Relaxed structures from a DFT study of interstitial H near the interface of Al2O3 on GaN(0001)

They can include metastable forms and reference structures, such as a clean host or a free molecule. Learned potentials proposed many of the starting structures, and made any amorphous part.

A periodic cell (Al52Ga75H5N75O79, charge +1), relaxed in r2SCAN:
286
Lattice="11.4785 0 0 -0.4415 11.47 0 -0.3313 -0.3754 23.6772" pbc="T T T"
N 0.798 10.085 0.03
N 8.764 2.454 0.127
N 2.549 3.989 0.067
N 10.97 4.786 0.114
N 7.886 5.5 0.051
N 6.967 8.551 0.144
N 6.548 0.175 0.226
N 0.344 1.683 0.189
N 4.754 6.267 0.165
N 1.696 7.061 0.245
N 3.912 9.372 0.177
N 10.055 7.832 0.297
N 9.156 10.878 0.29
Ga 5.171 1.479 0.672
Ga 2.158 2.19 0.708
Ga 7.385 3.741 0.684
Ga 2.546 10.625 0.738
Ga 10.494 3.014 0.775
Ga 4.322 4.476 0.757
Ga 1.238 5.24 0.79
Ga 9.598 6.003 0.811
Ga 6.567 6.748 0.771
Ga 3.49 7.577 0.814
Ga 0.351 8.354 0.834
Ga 5.678 9.829 0.821
Ga 10.968 11.333 0.795
Ga 8.31 0.73 0.857
Ga 8.688 9.075 0.89
N 5.187 1.446 2.655
N 2.117 2.204 2.671
N 10.51 2.976 2.724
N 7.4 3.731 2.675
N 4.312 4.492 2.711
N 1.237 5.264 2.733
N 6.534 6.789 2.729
N 3.442 7.568 2.749
N 2.544 10.629 2.7
N 10.956 11.377 2.737
N 8.29 0.695 2.781
N 9.621 6.017 2.758
N 0.36 8.333 2.767
N 8.725 9.091 2.81
N 5.651 9.859 2.756
Ga 3.436 0.939 3.341
Ga 5.644 3.218 3.332
Ga 6.509 0.188 3.364
Ga 0.356 1.698 3.358
Ga 8.733 2.488 3.369
Ga 2.553 3.979 3.358
Ga 10.952 4.753 3.386
Ga 7.845 5.503 3.358
Ga 4.766 6.278 3.355
Ga 1.679 7.046 3.388
Ga 10.064 7.806 3.388
Ga 6.957 8.571 3.403
Ga 3.872 9.362 3.366
Ga 0.799 10.116 3.397
Ga 9.181 10.885 3.396
N 6.512 0.187 5.315
N 3.423 0.941 5.301
N 0.346 1.697 5.315
N 8.737 2.474 5.326
N 5.639 3.228 5.292
N 2.539 3.987 5.317
N 10.944 4.752 5.338
N 7.845 5.52 5.31
N 4.755 6.293 5.308
N 1.663 7.045 5.337
N 10.062 7.812 5.336
N 6.961 8.592 5.345
N 3.863 9.361 5.318
N 0.784 10.11 5.341
N 9.182 10.886 5.343
Ga 5.183 1.453 5.947
Ga 7.402 3.742 5.947
Ga 4.312 4.504 5.922
Ga 6.526 6.799 5.944
Ga 3.429 7.572 5.947
Ga 11.389 -0.08 5.983
Ga 8.283 0.684 5.954
Ga 2.101 2.205 5.968
Ga 10.506 2.967 5.972
Ga 1.224 5.265 5.982
Ga 9.609 6.028 5.955
Ga 0.343 8.325 5.979
Ga 8.742 9.095 5.965
Ga 5.629 9.874 5.954
Ga 2.543 10.633 5.969
N -0.081 -0.088 7.94
N 8.278 0.673 7.91
N 5.165 1.46 7.901
N 2.088 2.208 7.935
N 10.507 2.958 7.936
N 7.4 3.745 7.899
N 4.305 4.518 7.871
N 9.6 6.028 7.904
N 6.529 6.819 7.889
N 3.419 7.581 7.9
N 0.341 8.321 7.934
N 8.757 9.095 7.915
N 5.62 9.888 7.904
N 2.528 10.638 7.922
N 1.21 5.266 7.956
Ga 6.499 0.206 8.549
Ga 8.723 2.456 8.525
Ga 5.623 3.245 8.503
Ga 2.562 3.988 8.534
Ga 7.836 5.537 8.539
Ga 4.759 6.307 8.486
Ga 6.97 8.622 8.5
Ga 3.854 9.369 8.536
Ga 3.412 0.94 8.573
Ga 0.337 1.677 8.612
Ga 10.893 4.759 8.565
Ga 1.668 7.064 8.566
Ga 10.058 7.794 8.571
Ga 0.783 10.092 8.599
Ga 9.185 10.885 8.559
N 5.611 3.268 10.447
N 4.767 6.327 10.415
N 6.977 8.673 10.433
N 6.459 0.254 10.511
N 3.381 0.947 10.548
N 8.714 2.456 10.465
N 2.586 3.987 10.505
N 10.857 4.759 10.54
N 7.803 5.543 10.498
N 10.059 7.764 10.525
N 3.838 9.385 10.485
N 9.204 10.898 10.504
N 0.326 1.65 10.621
N 1.682 7.041 10.553
N 0.796 10.04 10.566
Ga 7.386 3.738 11.026
Ga 1.202 5.231 10.988
Ga 5.127 1.534 11.13
Ga 10.446 2.946 11.109
Ga 4.355 4.577 11.081
Ga 6.505 6.877 11.051
Ga 3.471 7.593 11.082
Ga 8.762 9.12 11.065
Ga 5.622 9.915 11.055
Ga 8.267 0.671 11.16
Ga 2.085 2.235 11.173
Ga 0.326 8.259 11.231
Ga 2.526 10.626 11.2
Ga 9.516 6.036 11.269
Ga -0.529 11.28 11.276
H 8.277 0.588 12.686
O 1.114 5.016 12.823
O 6.571 7.377 12.817
O 7.31 3.41 12.863
O 3.842 7.508 12.89
O 9.052 8.988 12.894
O 5.339 9.941 12.88
O 4.731 2.053 12.958
O 10.382 3.015 13.034
O 4.716 4.785 12.957
O 1.883 2.44 13.091
O 8.973 6.144 13.108
O 0.227 7.908 13.14
O -0.252 10.717 13.067
O 2.576 10.921 13.102
Al 8.131 7.694 13.644
Al 0.519 3.549 13.724
Al 5.672 3.415 13.764
Al 5.305 8.319 13.804
Al 8.729 2.923 13.87
Al 3.962 6.086 13.934
Al 0.818 6.407 13.886
Al 4.172 10.752 13.949
Al 10.544 9.222 14.031
Al 3.318 2.157 14.11
Al 1.085 11.219 14.297
O 8.592 1.317 14.662
O -0.393 5.485 14.75
O 2.379 6.187 14.781
Al 9.309 5.764 14.903
O 6.94 8.599 14.856
O 5.459 0.462 14.957
O 0.302 0.897 15.022
O 5.078 6.826 15.042
O 4.224 9.335 14.986
O 4.134 3.458 15.056
O 9.552 7.666 15.083
O 2.986 0.805 15.244
O 6.685 2.966 15.21
O 9.019 4.008 15.187
O 0.713 9.727 15.247
O 9.423 10.236 15.19
Al 10.055 0.49 15.283
Al 6.985 1.143 15.54
O 0.816 3.434 15.461
O 7.498 5.896 15.664
Al 7.96 9.601 15.942
Al 6.488 7.286 16.125
Al 7.486 4.187 16.312
Al -0.142 4.816 16.437
Al 4.459 0.805 16.512
Al 0.381 2.006 16.482
O 7.23 11.081 16.515
Al 2.338 6.381 16.55
Al 4.008 9.062 16.672
O 10.19 1.372 16.794
Al 4.305 3.847 16.78
O 2.492 8.136 16.841
O 9.73 5.769 16.939
Al 0.973 9.163 16.883
Al 9.616 7.548 17.001
O 0.743 6.157 17.067
O 7.959 8.242 17.094
O 6.101 1.406 17.162
O 5.294 7.995 17.347
O 5.906 4.433 17.37
O 3.253 5.148 17.44
O 10.789 8.834 17.403
O 3.926 10.695 17.423
O 3.742 2.275 17.493
H 2.291 1.495 17.553
O -0.192 3.433 17.632
O 1.395 1.133 17.763
O 8.485 3.769 17.801
Al 7.146 0.368 18.049
Al 9.6 2.439 18.061
O 1.572 9.828 18.482
Al 9.092 5.331 18.664
O 8.485 1.169 18.779
O 9.713 7.206 18.986
Al 5.071 7.642 19.072
Al 10.246 9.23 19.09
Al 1.503 -0.086 19.204
Al 5.964 4.657 19.171
O 5.873 10.789 19.21
Al 3.553 2.369 19.329
O 8.667 10.088 19.346
Al 4.05 10.614 19.32
O -0.645 10.967 19.252
Al 0.278 3.453 19.444
O 2.155 3.574 19.36
Al 2.92 5.287 19.356
O 4.667 5.969 19.426
O 3.735 8.775 19.4
O 3.296 0.577 19.525
O 10.668 4.919 19.548
O 1.69 6.607 19.505
O 10.621 2.085 19.552
Al 9.845 0.435 19.684
O 7.571 5.226 19.703
Al 1.935 8.407 19.656
O 5.01 3.262 19.763
Al -0.189 6.634 19.8
O 6.492 8.091 19.934
Al 7.085 9.693 19.858
O 0.113 8.479 20.066
O 1.545 -0.292 21.126
O 0.549 3.616 21.329
O 3.085 5.084 21.282
O 3.941 10.618 21.276
O 9.338 0.595 21.424
O 6.775 2.021 21.403
O 3.415 2.256 21.412
O 2.034 8.649 21.468
O 8.971 3.845 21.591
O 5.855 4.792 21.591
O 10.809 6.334 21.569
O 7.222 9.763 21.629
Al 3.13 0.42 21.692
Al 5.363 2.967 21.651
Al 7.639 5.145 21.662
O 8.035 6.931 21.727
O 4.824 7.638 21.731
O 10.024 9.255 21.735
Al 0.458 9.57 21.762
Al 8.396 2.111 21.919
Al 2.243 3.629 21.869
Al 10.613 4.534 21.899
Al 6.634 8.066 21.885
Al 4.492 5.889 21.981
Al 3.661 8.998 22.003
Al 9.642 7.523 22.15
Al 8.754 10.456 22.154
H -0.014 1.289 22.845
H 6.267 -0.22 22.883
H 1.351 6.719 22.902
N 3.097 0.518 23.633
N 5.271 2.868 23.651

A periodic cell (Al52Ga75H5N75O79, net moment 1 μB), relaxed in r2SCAN:
286
Lattice="11.4785 0 0 -0.4415 11.47 0 -0.3313 -0.3754 23.6772" pbc="T T T"
N 2.536 3.993 0.042
N 7.88 5.499 0.044
N 0.796 10.08 0.038
N 8.755 2.459 0.131
N 10.966 4.779 0.144
N 6.966 8.556 0.149
N 6.544 0.178 0.229
N 0.339 1.684 0.192
N 4.75 6.268 0.169
N 1.691 7.059 0.247
N 3.913 9.376 0.18
N 10.051 7.831 0.295
N 9.157 10.889 0.284
Ga 5.168 1.484 0.686
Ga 2.153 2.197 0.713
Ga 7.37 3.744 0.697
Ga 10.486 3.004 0.799
Ga 4.311 4.473 0.752
Ga 1.243 5.239 0.803
Ga 9.587 6.006 0.825
Ga 6.563 6.752 0.78
Ga 3.486 7.581 0.823
Ga 0.348 8.351 0.846
Ga 5.675 9.833 0.834
Ga 2.545 10.624 0.754
Ga 10.968 11.334 0.807
Ga 8.303 0.731 0.866
Ga 8.687 9.083 0.895
N 5.184 1.447 2.662
N 2.11 2.206 2.672
N 10.501 2.974 2.737
N 7.393 3.733 2.679
N 4.305 4.492 2.706
N 1.232 5.264 2.739
N 6.53 6.79 2.733
N 2.539 10.626 2.708
N 10.951 11.375 2.743
N 8.285 0.694 2.785
N 9.612 6.018 2.764
N 3.437 7.569 2.753
N 0.353 8.331 2.772
N 8.721 9.093 2.811
N 5.648 9.859 2.764
Ga 3.43 0.94 3.349
Ga 5.636 3.22 3.341
Ga 6.505 0.188 3.378
Ga 0.352 1.697 3.371
Ga 8.722 2.487 3.385
Ga 2.549 3.978 3.37
Ga 10.945 4.753 3.397
Ga 7.838 5.503 3.374
Ga 4.761 6.276 3.362
Ga 1.675 7.046 3.4
Ga 10.057 7.807 3.403
Ga 6.953 8.571 3.415
Ga 3.869 9.361 3.38
Ga 0.794 10.113 3.408
Ga 9.176 10.886 3.409
N 6.509 0.184 5.324
N 3.418 0.937 5.305
N 0.339 1.693 5.323
N 8.727 2.472 5.336
N 5.635 3.226 5.298
N 2.534 3.985 5.324
N 10.936 4.752 5.345
N 7.839 5.517 5.322
N 4.752 6.291 5.314
N 1.658 7.044 5.344
N 10.054 7.809 5.348
N 3.861 9.357 5.328
N 0.777 10.105 5.347
N 6.957 8.59 5.356
N 9.173 10.882 5.353
Ga 4.309 4.502 5.933
Ga 11.381 -0.086 5.994
Ga 8.277 0.682 5.974
Ga 5.178 1.451 5.955
Ga 2.096 2.201 5.977
Ga 10.498 2.965 5.981
Ga 7.394 3.739 5.965
Ga 1.217 5.263 5.991
Ga 9.602 6.026 5.973
Ga 6.52 6.797 5.96
Ga 3.425 7.568 5.958
Ga 0.337 8.321 5.993
Ga 8.736 9.092 5.984
Ga 5.626 9.873 5.971
Ga 2.537 10.629 5.976
N -0.092 -0.1 7.947
N 8.272 0.671 7.929
N 5.16 1.457 7.903
N 2.081 2.201 7.939
N 10.495 2.956 7.94
N 7.391 3.743 7.919
N 4.302 4.516 7.878
N 9.591 6.024 7.923
N 6.525 6.818 7.906
N 3.414 7.577 7.909
N 0.332 8.314 7.946
N 8.75 9.091 7.934
N 5.618 9.89 7.922
N 2.519 10.628 7.924
N 1.201 5.266 7.961
Ga 8.716 2.454 8.545
Ga 5.612 3.236 8.521
Ga 2.556 3.986 8.531
Ga 4.753 6.304 8.497
Ga 6.963 8.621 8.522
Ga 3.849 9.366 8.545
Ga 6.49 0.213 8.573
Ga 3.41 0.928 8.574
Ga 0.323 1.668 8.609
Ga 10.889 4.75 8.575
Ga 7.828 5.532 8.563
Ga 1.663 7.06 8.578
Ga 10.052 7.79 8.591
Ga 0.776 10.085 8.611
Ga 9.177 10.881 8.581
N 4.763 6.326 10.426
N 6.448 0.273 10.536
N 3.379 0.92 10.534
N 8.708 2.456 10.488
N 5.595 3.257 10.462
N 2.581 3.985 10.491
N 7.796 5.536 10.532
N 10.053 7.756 10.55
N 6.971 8.673 10.458
N 3.838 9.383 10.49
N 9.194 10.89 10.529
N 0.304 1.631 10.6
N 10.855 4.746 10.554
N 1.682 7.036 10.569
N 0.786 10.022 10.578
Ga 7.365 3.725 11.049
Ga 1.203 5.223 10.986
Ga 2.082 2.21 11.116
Ga 10.447 2.93 11.125
Ga 4.344 4.57 11.082
Ga 6.496 6.876 11.07
Ga 3.472 7.597 11.09
Ga 8.758 9.115 11.092
Ga 5.615 9.933 11.059
Ga 8.258 0.672 11.182
Ga 5.087 1.54 11.198
Ga 2.517 10.612 11.21
Ga 9.521 6.021 11.276
Ga 0.323 8.243 11.258
Ga -0.53 11.27 11.289
H 8.298 0.601 12.713
O 1.087 5.025 12.825
O 6.577 7.378 12.845
O 1.82 2.405 12.945
O 7.267 3.369 12.88
O 4.732 4.801 12.945
O 3.876 7.542 12.898
O 9.061 8.977 12.928
O 5.345 10.004 12.885
O 4.613 2.05 13.004
O 10.376 3.013 13.077
O -0.249 10.679 13.083
O 2.556 10.847 13.109
O 9.022 6.138 13.151
O 0.213 7.856 13.176
Al 0.553 3.533 13.694
Al 8.137 7.681 13.659
Al 5.589 3.366 13.778
Al 5.309 8.387 13.8
Al 8.701 2.932 13.878
Al 4.015 6.107 13.92
Al 0.827 6.372 13.927
Al 4.162 10.855 13.945
Al 10.561 9.209 14.065
Al 3.003 2.353 14.295
Al 1.108 11.15 14.303
O 8.592 1.347 14.72
O 2.419 6.197 14.757
O -0.294 5.298 14.867
Al 9.351 5.751 14.918
O 6.961 8.629 14.854
O 5.466 0.507 14.997
O 0.352 0.868 15.023
O 4.276 9.416 14.982
O 4.146 3.556 15.057
O 5.073 6.867 15.079
O 9.62 7.653 15.112
O 2.988 0.785 15.234
O 6.651 2.993 15.233
O 1.452 3.186 15.212
O 8.955 4.042 15.182
O 9.425 10.287 15.217
Al 10.103 0.55 15.282
O 0.687 9.648 15.264
Al 6.968 1.192 15.573
O 7.522 5.96 15.711
Al 7.943 9.671 15.93
Al 6.492 7.341 16.133
Al 7.44 4.235 16.291
Al 0.632 2.108 16.383
Al 4.413 0.869 16.514
Al 2.448 6.514 16.491
O 7.199 11.115 16.536
O 10.314 1.574 16.723
Al -0.12 5.17 16.655
Al 4.09 9.17 16.665
Al 4.277 3.913 16.777
O 2.634 8.221 16.83
O 0.75 6.663 16.875
Al 0.952 8.973 16.882
O 9.742 5.865 16.983
Al 9.586 7.651 17.006
O 7.951 8.322 17.095
O 6.088 1.46 17.204
O 3.719 2.347 17.446
O 0.198 3.625 17.448
O 5.884 4.49 17.383
O 3.173 5.206 17.434
O 5.337 8.068 17.367
O 10.73 8.926 17.457
O 3.958 10.759 17.458
H 0.282 0.65 17.814
O 1.197 0.997 17.791
O 8.506 3.838 17.771
Al 9.503 2.438 17.996
Al 7.097 0.378 18.059
O 1.552 9.758 18.491
O 8.488 1.163 18.726
Al 9.063 5.389 18.688
O 9.679 7.253 19.041
Al 5.078 7.673 19.075
Al 1.567 -0.147 19.242
Al 3.534 2.367 19.237
Al 5.941 4.672 19.192
Al 10.235 9.257 19.154
Al 4.06 10.634 19.341
O 5.878 10.81 19.25
O -0.633 11.002 19.33
O 10.609 2.181 19.395
Al 0.32 3.509 19.35
O 2.178 3.592 19.385
O 10.725 4.98 19.373
Al 2.921 5.311 19.366
O 4.654 5.997 19.406
O 3.745 8.793 19.437
O 8.669 10.141 19.371
O 3.289 0.585 19.502
O 1.655 6.606 19.467
Al 9.846 0.486 19.686
O 4.979 3.267 19.748
O 7.561 5.234 19.709
Al 1.945 8.4 19.676
Al -0.213 6.664 19.836
O 6.503 8.105 19.94
Al 7.093 9.707 19.872
O 0.112 8.481 20.111
O 1.584 -0.323 21.144
O 0.523 3.642 21.275
O 3.072 5.114 21.278
O 3.941 10.637 21.287
O 9.35 0.642 21.413
O 6.775 2.049 21.375
O 3.415 2.255 21.427
O 2.046 8.62 21.485
Al 5.335 2.961 21.638
O 8.98 3.854 21.575
O 5.839 4.797 21.566
O 10.761 6.291 21.555
O 7.226 9.78 21.639
Al 3.139 0.435 21.731
Al 7.627 5.149 21.681
O 8.021 6.934 21.729
O 4.831 7.643 21.733
O 10.012 9.258 21.73
Al 2.231 3.633 21.834
Al 0.472 9.554 21.789
Al 8.38 2.134 21.937
Al 6.633 8.079 21.899
Al 10.613 4.508 21.962
Al 4.486 5.898 21.994
Al 3.669 9.005 22.008
Al 8.76 10.482 22.149
Al 9.627 7.521 22.154
H -0.024 1.29 22.848
H 6.26 -0.221 22.886
H 1.359 6.717 22.904
N 5.266 2.869 23.642
N 3.093 0.519 23.652

A periodic cell (Al52Ga75H5N75O79, charge -1), relaxed in r2SCAN:
286
Lattice="11.4785 0 0 -0.4415 11.47 0 -0.3313 -0.3754 23.6772" pbc="T T T"
N 3.459 0.91 0.004
N 5.63 3.248 0.01
N 8.775 2.457 0.115
N 2.55 4.019 0.094
N 10.99 4.787 0.075
N 7.899 5.499 0.054
N 0.816 10.11 0.071
N 6.566 0.176 0.234
N 0.365 1.695 0.196
N 4.779 6.266 0.2
N 7.004 8.55 0.158
N 3.936 9.371 0.194
N 1.713 7.073 0.257
N 10.089 7.832 0.275
N 9.183 10.885 0.279
Ga 5.191 1.492 0.687
Ga 2.183 2.207 0.707
Ga 10.509 3.023 0.749
Ga 7.393 3.74 0.68
Ga 2.579 10.641 0.743
Ga 8.33 0.731 0.842
Ga 4.336 4.471 0.763
Ga 1.241 5.253 0.786
Ga 9.622 6.001 0.778
Ga 6.59 6.75 0.778
Ga 3.509 7.582 0.82
Ga 0.375 8.37 0.831
Ga 5.701 9.826 0.816
Ga 10.986 11.352 0.802
Ga 8.723 9.077 0.875
N 5.205 1.448 2.678
N 2.127 2.211 2.682
N 10.52 2.982 2.712
N 7.416 3.734 2.684
N 4.323 4.494 2.728
N 1.241 5.272 2.737
N 9.635 6.02 2.741
N 6.55 6.791 2.74
N 2.559 10.631 2.715
N 10.966 11.385 2.747
N 8.305 0.696 2.775
N 3.454 7.57 2.761
N 0.371 8.339 2.771
N 8.744 9.093 2.804
N 5.668 9.86 2.76
Ga 3.448 0.945 3.342
Ga 5.658 3.222 3.336
Ga 6.525 0.189 3.364
Ga 0.366 1.709 3.356
Ga 8.747 2.489 3.363
Ga 2.56 3.986 3.358
Ga 10.958 4.756 3.379
Ga 7.863 5.504 3.354
Ga 4.779 6.279 3.356
Ga 1.688 7.05 3.388
Ga 10.077 7.805 3.382
Ga 6.974 8.574 3.398
Ga 3.887 9.365 3.366
Ga 0.811 10.121 3.396
Ga 9.193 10.888 3.393
N 6.52 0.186 5.316
N 3.427 0.943 5.305
N 0.349 1.7 5.317
N 8.744 2.474 5.324
N 5.647 3.229 5.299
N 2.541 3.989 5.319
N 10.946 4.753 5.336
N 7.854 5.521 5.311
N 4.763 6.294 5.313
N 1.667 7.045 5.339
N 10.064 7.809 5.335
N 6.968 8.592 5.344
N 3.871 9.362 5.321
N 0.787 10.111 5.343
N 9.185 10.885 5.343
Ga 5.189 1.452 5.949
Ga 7.409 3.742 5.949
Ga 4.316 4.504 5.924
Ga 6.533 6.799 5.946
Ga 3.434 7.572 5.945
Ga 11.391 -0.078 5.983
Ga 8.288 0.687 5.957
Ga 2.106 2.207 5.97
Ga 10.51 2.969 5.976
Ga 1.225 5.263 5.984
Ga 9.614 6.026 5.961
Ga 0.346 8.324 5.977
Ga 8.745 9.094 5.964
Ga 5.636 9.875 5.956
Ga 2.548 10.634 5.968
N -0.088 -0.089 7.939
N 8.276 0.677 7.91
N 5.165 1.455 7.897
N 2.087 2.204 7.931
N 10.506 2.96 7.939
N 7.402 3.744 7.9
N 4.301 4.515 7.869
N 9.597 6.021 7.911
N 6.529 6.817 7.891
N 3.416 7.578 7.894
N 0.334 8.313 7.929
N 8.748 9.093 7.912
N 5.618 9.888 7.904
N 2.524 10.634 7.917
N 1.205 5.26 7.954
Ga 8.724 2.458 8.539
Ga 5.621 3.24 8.505
Ga 2.559 3.982 8.543
Ga 4.755 6.304 8.486
Ga 6.96 8.621 8.511
Ga 3.85 9.366 8.538
Ga 6.497 0.206 8.561
Ga 3.411 0.936 8.581
Ga 0.337 1.677 8.618
Ga 10.894 4.755 8.583
Ga 7.831 5.533 8.555
Ga 1.666 7.056 8.564
Ga 10.048 7.792 8.569
Ga 0.778 10.086 8.594
Ga 9.175 10.883 8.559
N 5.607 3.263 10.431
N 4.753 6.325 10.407
N 6.953 8.673 10.442
N 6.46 0.254 10.513
N 3.376 0.931 10.535
N 8.717 2.461 10.475
N 2.578 3.978 10.503
N 7.79 5.541 10.515
N 1.674 7.028 10.54
N 10.034 7.76 10.514
N 3.825 9.376 10.478
N 9.178 10.889 10.499
N 0.322 1.648 10.608
N 10.857 4.755 10.562
N 0.774 10.024 10.55
Ga 7.368 3.728 11.049
Ga 1.207 5.221 11.015
Ga 10.452 2.936 11.142
Ga 4.35 4.565 11.078
Ga 6.48 6.874 11.064
Ga 3.458 7.587 11.086
Ga 8.739 9.112 11.074
Ga 5.599 9.926 11.078
Ga 8.257 0.675 11.171
Ga 5.119 1.532 11.177
Ga 2.098 2.218 11.205
Ga 0.308 8.237 11.214
Ga 2.506 10.615 11.192
Ga -0.55 11.283 11.247
Ga 9.509 6.034 11.278
H 8.312 0.628 12.705
O 6.52 7.392 12.825
O 4.742 1.972 12.94
O 7.279 3.374 12.869
O 4.715 4.798 12.921
O 1.125 5.032 12.854
O 3.801 7.493 12.894
O 9.003 8.946 12.901
O 5.257 9.991 12.888
O 1.795 2.458 13.041
O -0.352 10.736 13.022
O 10.362 3.014 13.073
O 8.977 6.126 13.124
O 0.139 7.804 13.076
O 2.489 10.851 13.073
Al 5.562 3.332 13.747
Al 8.074 7.66 13.663
Al 0.476 3.595 13.8
Al 5.224 8.371 13.814
Al 8.688 2.893 13.879
Al 0.793 6.396 13.926
Al 3.935 6.063 13.952
Al 10.499 9.179 14.018
Al 4.083 10.89 13.963
Al 1.022 11.14 14.227
Al 2.804 2.415 14.525
O 8.603 1.331 14.762
O -0.322 5.239 14.812
O 2.341 6.285 14.829
Al 9.296 5.739 14.912
O 6.91 8.615 14.854
O 5.481 0.463 15.009
O 4.061 3.641 14.997
O 5.033 6.857 15.047
O 4.156 9.4 14.978
O 0.588 9.543 15.004
O 0.342 0.8 15.117
O 9.623 7.614 15.087
O 3.013 0.769 15.199
O 6.605 2.972 15.217
O 8.944 4.011 15.169
O 9.373 10.229 15.192
Al 10.082 0.477 15.365
O 1.315 3.133 15.372
Al 6.967 1.161 15.602
O 7.473 5.933 15.606
Al 7.907 9.627 15.955
Al 6.452 7.306 16.116
Al 7.427 4.215 16.273
Al 4.436 0.852 16.508
Al -0.227 4.999 16.615
Al 2.293 6.576 16.597
O 7.178 11.075 16.563
Al 0.566 1.92 16.655
Al 4.282 4.013 16.728
Al 3.974 9.158 16.676
Al 0.881 9.437 16.734
O 10.282 1.328 16.885
O 9.665 5.795 16.922
O 2.395 8.347 16.913
Al 9.635 7.597 17.031
H 1.103 10.972 17.042
O 0.668 6.367 17.064
O 7.955 8.242 17.072
O 6.082 1.441 17.206
O 3.752 2.406 17.3
O 5.896 4.527 17.347
O 5.26 8.042 17.333
O 3.236 5.316 17.414
O 10.788 8.924 17.426
O 3.913 10.757 17.445
O -0.134 3.481 17.459
O 8.455 3.781 17.757
Al 9.493 2.406 18.03
Al 7.028 0.33 18.099
O 1.328 1.603 18.345
Al 9.088 5.313 18.689
O 8.416 1.124 18.758
Al 3.4 2.412 19.043
O 9.717 7.173 18.956
Al 5.131 7.637 19.065
Al 10.289 9.296 19.121
O 1.953 10.037 19.082
Al 5.941 4.622 19.172
O 5.793 10.729 19.245
Al 1.523 0.081 19.326
Al 0.383 3.282 19.296
Al 3.796 10.56 19.344
O -0.615 11.001 19.342
O 2.205 3.742 19.358
O 10.74 4.884 19.445
Al 2.966 5.364 19.397
O 4.714 5.971 19.436
O 8.676 10.091 19.373
O 10.455 2.182 19.524
O 1.715 6.633 19.508
O 3.805 8.65 19.547
Al 9.825 0.46 19.663
O 3.391 0.75 19.669
O 4.902 3.266 19.697
O 7.566 5.185 19.71
Al -0.153 6.621 19.74
Al 1.973 8.411 19.768
O 6.556 8.065 19.937
Al 7.067 9.703 19.865
O 0.131 8.467 20.019
O 1.515 -0.137 21.284
O 0.582 3.529 21.29
O 3.079 5.163 21.338
O 3.889 10.614 21.327
O 9.324 0.604 21.414
O 6.756 2.066 21.388
O 10.826 6.295 21.512
O 3.47 2.344 21.616
Al 5.286 2.95 21.596
O 8.982 3.844 21.583
O 5.847 4.77 21.588
O 1.999 8.622 21.582
O 7.245 9.754 21.641
Al 3.172 0.511 21.697
Al 7.639 5.124 21.658
O 8.07 6.91 21.732
O 10.071 9.26 21.738
Al 10.655 4.486 21.821
O 4.877 7.633 21.794
Al 0.5 9.662 21.802
Al 8.382 2.12 21.896
Al 2.262 3.663 21.874
Al 6.672 8.054 21.885
Al 4.521 5.895 22.015
Al 3.67 8.986 22
Al 9.694 7.507 22.117
Al 8.782 10.456 22.133
H 6.266 -0.218 22.889
H 0.039 1.286 22.852
H 1.38 6.741 22.914
